Relaxed surfaces of Pd4MnH (Amm2)

Miller indices refer to the conventional cell with roughly a = 4.0 Å, b = 4.0 Å, c = 19.8 Å. A slab's termination, or an adsorbate's site, needn't be the most stable one. Unless it was free, the lattice is the bulk crystal's, which may come from another functional.

A (115) slab (10 H, 10 Mn and 40 Pd atoms, net moment 50.1 μB), relaxed in r2SCAN with the first 14 atoms held:
60
Lattice="5.5821 0 0 -1.3671 12.1241 0 0 0 25.721" pbc="T T F"
H 4.158 4.086 11.705
H -0.011 11.401 11.734
Mn 4.147 0.843 12.836
Pd 1.356 0.857 12.845
Pd -0.034 3.283 12.846
Pd 2.757 3.286 12.848
Pd 4.158 5.711 12.849
Pd -0.023 8.081 12.81
Pd 2.768 8.086 12.813
Pd 1.378 10.549 12.841
Pd 4.17 10.547 12.839
Mn 1.367 5.727 12.859
H 1.356 2.48 13.987
H 2.768 9.795 14.016
H 4.184 7.367 7.395
H 4.153 0.8 7.64
H 1.391 5.632 7.664
Pd -0.038 6.499 8.248
Pd 2.73 1.648 8.319
Pd 0.011 1.652 8.323
Pd 1.381 4.008 8.331
Pd 2.807 6.515 8.254
Pd 4.194 8.893 8.299
Pd 0.018 11.294 8.333
Pd 2.809 11.294 8.336
Mn 4.17 4.042 8.392
Mn 1.385 8.93 8.387
Pd 2.777 9.691 10.546
Pd 2.772 0.041 10.584
Pd 5.538 0.047 10.595
Mn 1.369 2.443 10.575
Pd 4.155 2.452 10.571
Pd -0.004 4.9 10.569
Pd 2.754 4.904 10.57
Pd 1.379 7.286 10.562
Mn 4.168 7.326 10.551
Pd -0.013 9.685 10.564
Pd -0.063 1.664 15.125
Pd 2.755 1.66 15.127
Pd 1.365 4.108 15.111
Mn 4.15 4.119 15.133
Pd -0.028 6.508 15.071
Pd 2.764 6.499 15.084
Pd 1.347 8.948 15.113
Pd 4.175 8.947 15.098
Mn -0.023 11.356 15.11
Pd 2.766 11.386 15.123
Mn 1.332 2.504 17.301
Pd -0.049 4.865 17.322
Mn 2.752 9.713 17.272
Pd 2.688 0.039 17.375
Pd 5.556 0.04 17.376
Pd 4.121 2.531 17.387
Pd 2.759 4.881 17.368
Pd 1.348 7.321 17.396
Pd 4.137 7.316 17.366
Pd -0.046 9.799 17.365
H 4.121 0.875 18.02
H -0.072 8.155 18.104
H 2.75 6.537 18.174

A (115) slab (10 H, 10 Mn and 40 Pd atoms, net moment 50.3 μB), relaxed in r2SCAN with the first 24 atoms held:
60
Lattice="5.5821 0 0 -1.3671 12.1241 0 0 0 24.6163" pbc="T T F"
H 4.158 4.086 10.6
H -0.011 11.401 10.629
Mn 4.147 0.843 11.731
Pd 1.356 0.857 11.741
Pd -0.034 3.283 11.742
Pd 2.757 3.286 11.743
Pd 4.158 5.711 11.744
Pd -0.023 8.081 11.705
Pd 2.768 8.086 11.709
Pd 1.378 10.549 11.736
Pd 4.17 10.547 11.734
Mn 1.367 5.727 11.755
H 1.356 2.48 12.883
H 2.768 9.795 12.911
Pd -0.045 1.679 14.026
Pd 2.746 1.677 14.024
Pd 1.356 4.105 14.026
Mn 4.147 4.12 14.037
Pd -0.034 6.48 13.991
Pd 2.757 6.474 13.987
Pd 1.367 8.94 14.016
Pd 4.158 8.943 14.018
Mn -0.023 11.361 14.013
Pd 2.768 11.375 14.023
H 4.157 0.805 6.538
H 1.386 5.692 6.571
Pd 0.014 1.666 7.217
Pd 2.734 1.664 7.213
Pd 1.384 4.032 7.207
Pd -0.05 6.528 7.206
Pd 2.812 6.544 7.207
Pd 4.193 8.897 7.241
Pd 0.025 11.301 7.214
Pd 2.813 11.301 7.224
Mn 4.172 4.05 7.293
Mn 1.384 8.949 7.289
Pd 2.778 9.693 9.442
Pd 2.773 0.049 9.475
Pd 5.541 0.055 9.486
Mn 1.371 2.458 9.462
Pd 4.157 2.454 9.468
Pd -0.006 4.904 9.465
Pd 2.758 4.908 9.465
Pd 1.378 7.296 9.465
Mn 4.166 7.33 9.478
Pd -0.014 9.692 9.458
Mn 1.33 2.5 16.218
Pd -0.051 4.858 16.244
Mn 2.749 9.722 16.198
Pd 2.69 0.04 16.31
Pd 5.542 0.044 16.315
Pd 4.119 2.533 16.27
Pd 2.755 4.875 16.28
Pd 1.347 7.319 16.289
Pd 4.133 7.309 16.262
Pd -0.049 9.783 16.307
H 4.114 0.904 16.916
H -0.076 8.115 17.017
H 2.745 6.528 17.078
H -0.053 11.355 17.196

A (001) slab (4 H, 4 Mn and 16 Pd atoms, net moment 20 μB), relaxed in r2SCAN with the first 9 atoms held:
24
Lattice="3.9391 0 0 0 3.9552 0 0 0 32.0828" pbc="T T F"
Mn 0 0 13.125
Pd 1.97 1.978 13.106
Pd 1.97 0 15.022
Pd 0 1.978 15.028
Pd 0 0 17.055
H 0 1.978 17.118
Pd 1.97 1.978 17.058
Mn 1.97 0 19.033
Pd 0 1.978 19.05
H 1.97 1.978 7.024
Pd 1.97 0 7.19
Pd 0 1.978 7.189
Mn 0 0 9.101
Pd 1.97 1.978 9.134
H 1.97 1.978 11.005
Pd 1.97 0 11.138
Pd 0 1.978 11.134
Pd 0 0 21.031
H 0 1.978 21.037
Pd 1.97 1.978 21.032
Pd 0 1.978 23.009
Mn 1.97 0 23.065
Pd 0 0 24.906
Pd 1.97 1.978 24.907

A (113) slab (16 H, 16 Mn and 64 Pd atoms, net moment 81.3 μB), relaxed in r2SCAN with the first 38 atoms held:
96
Lattice="5.5821 0 0 -2.757 21.5252 0 0 0 24.5649" pbc="T T F"
Pd 1.378 9.329 10.484
Mn 4.17 9.346 10.492
Mn 0 20.109 10.492
Pd 2.791 20.091 10.484
H 4.158 2.805 10.759
H -0.011 13.567 10.759
Pd -0.023 6.958 10.998
Pd 2.768 6.956 10.997
Pd -1.401 17.718 10.997
Pd 1.39 17.721 10.998
Mn 1.367 4.569 11.504
Pd 4.158 4.585 11.511
Pd -0.011 15.347 11.511
Mn 2.78 15.331 11.504
Pd -0.034 2.207 12.021
Pd 2.757 2.204 12.02
Pd -1.413 12.967 12.02
Pd 1.378 12.97 12.021
H 4.158 6.413 12.282
H -0.011 17.175 12.282
Pd -0.023 10.551 12.515
Pd 2.768 10.556 12.517
Pd -1.401 21.319 12.517
Pd 1.39 21.313 12.515
Pd 4.158 8.243 13.055
Mn 1.367 8.261 13.063
Pd -0.011 19.006 13.055
Mn 2.78 19.023 13.063
H 1.356 1.719 13.33
H 2.768 12.481 13.33
Pd -0.034 5.87 13.568
Pd 2.757 5.873 13.569
Pd -1.413 16.635 13.569
Pd 1.378 16.632 13.568
Pd 1.356 3.499 14.082
Mn 4.147 3.483 14.075
Mn -0.023 14.246 14.075
Pd 2.768 14.261 14.082
H 4.179 8.691 7.38
Pd 4.199 1.835 7.501
Pd 1.382 1.879 7.514
Pd 0.025 12.609 7.508
Pd 2.797 12.65 7.52
H 1.387 7.087 7.969
Pd 4.179 10.342 7.972
Mn 1.393 10.41 8.02
H 2.8 17.899 7.974
Pd 0.015 21.106 8.011
Mn 2.808 21.175 8.021
H 1.373 3.771 8.323
H 2.79 14.562 8.326
Pd -0.038 8.033 8.419
Pd 2.807 8.035 8.42
Pd -1.352 18.827 8.46
Pd 1.363 18.822 8.457
Pd 1.376 5.627 8.937
Pd 2.789 16.405 8.914
Mn 4.17 5.682 9.01
Mn 0 16.45 9.013
Pd -0.032 3.335 9.396
Pd 2.781 3.341 9.411
Pd -1.39 14.113 9.41
Pd 1.382 14.106 9.394
Pd 1.372 0.881 9.997
Pd 4.16 0.891 10.005
Pd -0.01 11.661 10.002
Pd 2.786 11.654 9.997
Pd 2.765 1.111 14.548
Pd -0.061 1.102 14.556
Pd -1.405 11.869 14.552
Pd 1.35 11.866 14.556
Pd 2.761 9.448 15.113
Pd -0.037 9.456 15.108
Pd -1.408 20.217 15.116
Pd 1.375 20.225 15.111
Pd 1.361 7.194 15.616
Mn 4.147 7.161 15.55
Mn -0.023 17.926 15.555
Pd 2.773 17.962 15.596
Pd -0.088 4.769 16.107
Pd 2.777 4.763 16.108
Pd -1.403 15.542 16.143
Pd 1.334 15.545 16.143
Mn 1.336 2.366 16.519
Mn 2.75 13.133 16.529
Pd 4.129 2.468 16.58
H 1.344 5.723 16.573
Pd -0.039 13.224 16.635
H 2.755 16.521 16.569
Pd 2.689 0.1 17.025
Pd 5.551 0.086 17.031
Pd 1.383 10.838 17.021
Pd 4.104 10.852 17.016
H -0.042 14.924 17.176
H 4.115 0.942 17.632
H -0.053 11.658 17.653

A (111) slab (8 H, 8 Mn and 32 Pd atoms, net moment 40.8 μB), relaxed in r2SCAN with the first 20 atoms held:
48
Lattice="5.5821 0 0 -1.3898 10.0127 0 0 0 24.781" pbc="T T F"
Pd 1.378 3.279 10.449
Pd 4.17 3.273 10.448
H 1.378 5.349 10.74
Mn 4.17 7.245 11.007
Pd 1.378 7.262 11.009
H 1.378 9.227 11.286
Mn -0.023 1.201 11.565
Pd 2.768 1.182 11.563
Pd -0.023 5.092 12.113
Pd 2.768 5.095 12.113
Pd -0.023 9.036 12.668
Pd 2.768 9.032 12.668
Pd 1.367 2.884 13.211
Pd 4.158 2.89 13.212
H 4.158 4.96 13.504
Mn 1.367 6.856 13.771
Pd 4.158 6.873 13.773
H 4.158 8.838 14.049
Pd -0.034 0.793 14.326
Mn 2.757 0.812 14.329
H 4.166 8.874 6.942
Pd 0.042 9.83 7.259
Pd 2.706 9.824 7.257
Pd 1.413 3.576 7.796
Pd 4.179 3.634 7.797
H 4.169 5.666 8.124
Pd 4.168 7.603 8.219
Mn 1.38 7.699 8.312
Pd -0.022 1.523 8.838
Mn 2.778 1.579 8.836
Pd -0.004 5.516 9.29
Pd 2.764 5.504 9.279
Pd -0.032 9.417 9.918
Pd 2.792 9.422 9.918
Pd -0.012 4.717 14.854
Pd 2.736 4.711 14.856
Pd -0.047 8.61 15.492
Pd 2.77 8.606 15.48
Pd 1.358 2.54 15.998
Pd 4.149 2.538 16.006
Mn 4.145 6.414 16.47
Pd 1.357 6.56 16.576
H 1.353 8.464 16.751
Pd 2.764 0.4 16.936
Mn -0.04 0.486 16.903
Pd -0.076 4.347 17.505
Pd 2.778 4.343 17.517
H 1.34 5.302 17.933
